Relaxed surfaces of SiTiAs (P4/nmm)

Miller indices refer to the conventional cell with roughly a = 3.5 Å, c = 7.6 Å. A slab's termination, or an adsorbate's site, needn't be the most stable one. Unless it was free, the lattice is the bulk crystal's, which may come from another functional.

A (001) slab (4 As, 4 Si and 4 Ti atoms), relaxed in RPBE:
12
Lattice="3.5015 0 0 0 3.5015 0 0 0 28.7257" pbc="T T F"
As 2.626 2.626 7.529
Ti 0.875 0.875 8.349
Si 2.626 0.875 10.424
Si 0.875 2.626 10.424
Ti 2.626 2.626 12.449
As 0.875 0.875 13.444
As 2.626 2.626 15.281
Ti 0.875 0.875 16.276
Si 2.626 0.875 18.302
Si 0.875 2.626 18.302
Ti 2.626 2.626 20.377
As 0.875 0.875 21.196

A (001) slab with CO added as an adsorbate (16 As, 1 C, 1 O, 16 Si and 16 Ti atoms), relaxed in RPBE with the first 24 atoms held:
50
Lattice="7.003 0 0 0 7.003 0 0 0 28.7257" pbc="T T F"
As 2.626 2.626 6.279
As 6.128 2.626 6.279
As 2.626 6.128 6.279
As 6.128 6.128 6.279
Ti 0.875 0.875 7.099
Ti 4.377 0.875 7.099
Ti 0.875 4.377 7.099
Ti 4.377 4.377 7.099
Si 2.626 0.875 9.174
Si 6.128 0.875 9.174
Si 0.875 2.626 9.174
Si 4.377 2.626 9.174
Si 2.626 4.377 9.174
Si 6.128 4.377 9.174
Si 0.875 6.128 9.174
Si 4.377 6.128 9.174
Ti 2.626 2.626 11.199
Ti 6.128 2.626 11.199
Ti 2.626 6.128 11.199
Ti 6.128 6.128 11.199
As 0.875 0.875 12.194
As 4.377 0.875 12.194
As 0.875 4.377 12.194
As 4.377 4.377 12.194
As 2.626 2.626 14.039
As 6.127 2.625 14.048
As 2.626 6.127 14.045
As 6.128 6.127 14.039
Ti 0.871 0.879 15.034
Ti 4.38 0.878 15.034
Ti 0.87 4.371 15.034
Ti 4.381 4.372 15.034
Si 2.625 0.876 17.042
Si 2.625 4.374 17.041
Si 0.873 6.127 17.041
Si 4.378 6.127 17.042
Si 6.127 0.871 17.069
Si 0.878 2.625 17.07
Si 4.373 2.625 17.069
Si 6.127 4.379 17.07
Ti 2.626 2.626 19.119
Ti 2.625 6.126 19.085
Ti 6.128 6.127 19.119
Ti 6.127 2.625 19.265
As 0.902 0.848 19.933
As 4.349 0.848 19.929
As 0.901 4.402 19.934
As 4.35 4.403 19.931
C 6.124 2.621 21.401
O 6.122 2.618 22.558
